Relaxed crystal structures

Zn3SeS2 (P3m1), relaxed in r2SCAN:
{"group": "P3m1", "cell": {"a": 3.877, "c": 9.496}, "sites": [["Zn", "1a", 0, 0, 0], ["Se", "1a", 0, 0, 0.258], ["Zn", "1b", "1/3", "2/3", 0.3528], ["S", "1b", "1/3", "2/3", 0.5979], ["Zn", "1c", "2/3", "1/3", 0.6761], ["S", "1c", "2/3", "1/3", 0.9222]]}
